Relaxed structures: GaBr2

In GaBr2, every Ga atom was replaced by Al or In. Each began in the structure of GaBr2, and the atoms and the lattice relaxed within its symmetry.

GaBr2 (C2/m), relaxed in HSE06+D3 (VASP):
{"group": "C2/m", "cell": {"a": 9.976, "b": 8.204, "c": 5.182, "beta": 101.93}, "sites": [["Br", "4g", 0, 0.2176, 0], ["Br", "4i", 0.194, 0.5, 0.5603], ["Ga", "4i", 0.0706, 0, 0.3343]]}

GaBr2 (C2/m), relaxed in PBEsol+D4 (our DFT code) (doubtful: it relaxed to a cell whose proportions differ from the given one's by over 8%):
{"group": "C2/m", "cell": {"a": 9.587, "b": 7.268, "c": 5.251, "beta": 102.9}, "sites": [["Br", "4g", 0, 0.2415, 0], ["Br", "4i", 0.1821, 0.5, 0.5563], ["Ga", "4i", 0.0703, 0, 0.3348]]}

GaBr2 (C2/m), relaxed in LDA (CP2K) (doubtful: it relaxed to a cell whose proportions differ from the given one's by over 8%):
{"group": "C2/m", "cell": {"a": 9.588, "b": 7.227, "c": 5.243, "beta": 102.96}, "sites": [["Br", "4g", 0, 0.242, 0], ["Br", "4i", 0.1825, 0.5, 0.5569], ["Ga", "4i", 0.0698, 0, 0.3353]]}

AlBr2 (C2/m), relaxed in HSE06+D3 (VASP):
{"group": "C2/m", "cell": {"a": 10.02, "b": 8.142, "c": 5.244, "beta": 102.3}, "sites": [["Al", "4i", 0.0702, 0, 0.3245], ["Br", "4g", 0, 0.2166, 0], ["Br", "4i", 0.1976, 0.5, 0.5682]]}

AlBr2 (C2/m), relaxed in rVV10 (VASP) (doubtful: it relaxed to a cell whose proportions differ from the given one's by over 8%):
{"group": "C2/m", "cell": {"a": 9.845, "b": 7.459, "c": 5.377, "beta": 102.78}, "sites": [["Al", "4i", 0.0712, 0, 0.3276], ["Br", "4g", 0, 0.2381, 0], ["Br", "4i", 0.1872, 0.5, 0.5656]]}

AlBr2 (C2/m), relaxed in r2SCAN+D3(BJ) (our DFT code) (doubtful: it relaxed to a cell whose proportions differ from the given one's by over 8%):
{"group": "C2/m", "cell": {"a": 9.854, "b": 7.572, "c": 5.306, "beta": 102.86}, "sites": [["Al", "4i", 0.0704, 0, 0.3254], ["Br", "4g", 0, 0.2314, 0], ["Br", "4i", 0.1917, 0.5, 0.5667]]}

AlBr2 (C2/m), relaxed in PBEsol+D4 (our DFT code) (doubtful: it relaxed to a cell whose proportions differ from the given one's by over 8%):
{"group": "C2/m", "cell": {"a": 9.684, "b": 7.19, "c": 5.336, "beta": 103.71}, "sites": [["Al", "4i", 0.0712, 0, 0.327], ["Br", "4g", 0, 0.2418, 0], ["Br", "4i", 0.1849, 0.5, 0.5655]]}

AlBr2 (C2/m), relaxed in LDA (CP2K) (doubtful: it relaxed to a cell whose proportions differ from the given one's by over 8%):
{"group": "C2/m", "cell": {"a": 9.655, "b": 7.115, "c": 5.32, "beta": 103.72}, "sites": [["Al", "4i", 0.0712, 0, 0.3285], ["Br", "4g", 0, 0.2428, 0], ["Br", "4i", 0.1847, 0.5, 0.5675]]}

InBr2 (C2/m), unstable to distortion according to a learned potential, relaxed in HSE06+D3 (VASP):
{"group": "C2/m", "cell": {"a": 10.477, "b": 7.45, "c": 5.909, "beta": 105.51}, "sites": [["Br", "4g", 0, 0.2471, 0], ["Br", "4i", 0.1805, 0.5, 0.5746], ["In", "4i", 0.0723, 0, 0.3353]]}

InBr2 (C2/m), unstable to distortion according to a learned potential, relaxed in rVV10 (VASP):
{"group": "C2/m", "cell": {"a": 10.439, "b": 7.185, "c": 6.012, "beta": 106.22}, "sites": [["Br", "4g", 0, 0.2599, 0], ["Br", "4i", 0.17, 0.5, 0.5691], ["In", "4i", 0.0748, 0, 0.3393]]}

InBr2 (C2/m), unstable to distortion according to a learned potential, relaxed in r2SCAN+D3(BJ) (our DFT code):
{"group": "C2/m", "cell": {"a": 10.376, "b": 7.182, "c": 5.932, "beta": 106.31}, "sites": [["Br", "4g", 0, 0.2548, 0], ["Br", "4i", 0.1753, 0.5, 0.5712], ["In", "4i", 0.0729, 0, 0.3379]]}

InBr2 (C2/m), unstable to distortion according to a learned potential, relaxed in LDA (GPAW):
{"group": "C2/m", "cell": {"a": 10.123, "b": 6.911, "c": 5.838, "beta": 106.94}, "sites": [["Br", "4g", 0, 0.2606, 0], ["Br", "4i", 0.168, 0.5, 0.5622], ["In", "4i", 0.0744, 0, 0.3412]]}

InBr2 (C2/m), unstable to distortion according to a learned potential, relaxed in PBEsol+D4 (our DFT code):
{"group": "C2/m", "cell": {"a": 10.21, "b": 6.989, "c": 5.891, "beta": 106.71}, "sites": [["Br", "4g", 0, 0.2597, 0], ["Br", "4i", 0.1693, 0.5, 0.5648], ["In", "4i", 0.0743, 0, 0.3398]]}

AlBr2 (C2/m), held on the lattice of GaBr2, relaxed in HSE06+D3 (VASP):
{"group": "C2/m", "cell": {"a": 9.984, "b": 8.196, "c": 5.182, "beta": 101.92}, "sites": [["Al", "4i", 0.0713, 0, 0.3244], ["Br", "4g", 0, 0.2161, 0], ["Br", "4i", 0.1962, 0.5, 0.5686]]}

AlBr2 (C2/m), held on the lattice of GaBr2, relaxed in rVV10 (VASP) (doubtful: it relaxed to a cell whose proportions differ from the given one's by over 8%):
{"group": "C2/m", "cell": {"a": 9.82, "b": 7.507, "c": 5.348, "beta": 102.21}, "sites": [["Al", "4i", 0.0717, 0, 0.3269], ["Br", "4g", 0, 0.237, 0], ["Br", "4i", 0.1869, 0.5, 0.5656]]}

AlBr2 (C2/m), held on the lattice of GaBr2, relaxed in r2SCAN+D3(BJ) (our DFT code):
{"group": "C2/m", "cell": {"a": 9.804, "b": 7.687, "c": 5.221, "beta": 102.12}, "sites": [["Al", "4i", 0.0718, 0, 0.3249], ["Br", "4g", 0, 0.2293, 0], ["Br", "4i", 0.1904, 0.5, 0.5661]]}

AlBr2 (C2/m), held on the lattice of GaBr2, relaxed in PBEsol+D4 (our DFT code) (doubtful: it relaxed to a cell whose proportions differ from the given one's by over 8%):
{"group": "C2/m", "cell": {"a": 9.587, "b": 7.265, "c": 5.252, "beta": 102.9}, "sites": [["Al", "4i", 0.0723, 0, 0.3259], ["Br", "4g", 0, 0.2408, 0], ["Br", "4i", 0.1829, 0.5, 0.5644]]}

AlBr2 (C2/m), held on the lattice of GaBr2, relaxed in LDA (CP2K) (doubtful: it relaxed to a cell whose proportions differ from the given one's by over 8%):
{"group": "C2/m", "cell": {"a": 9.588, "b": 7.223, "c": 5.244, "beta": 102.96}, "sites": [["Al", "4i", 0.0722, 0, 0.3275], ["Br", "4g", 0, 0.2407, 0], ["Br", "4i", 0.1835, 0.5, 0.5662]]}
